Relaxed crystal structures

HfSn2O6 (Pbcn), relaxed in r2SCAN:
{"group": "Pbcn", "cell": {"a": 14.388, "b": 5.739, "c": 5.237}, "sites": [["Hf", "4c", 0, 0.1729, 0.25], ["Sn", "8d", 0.1678, 0.3341, 0.759], ["O", "8d", 0.092, 0.3923, 0.4293], ["O", "8d", 0.0758, 0.1096, 0.9206], ["O", "8d", 0.2558, 0.1066, 0.5867]]}
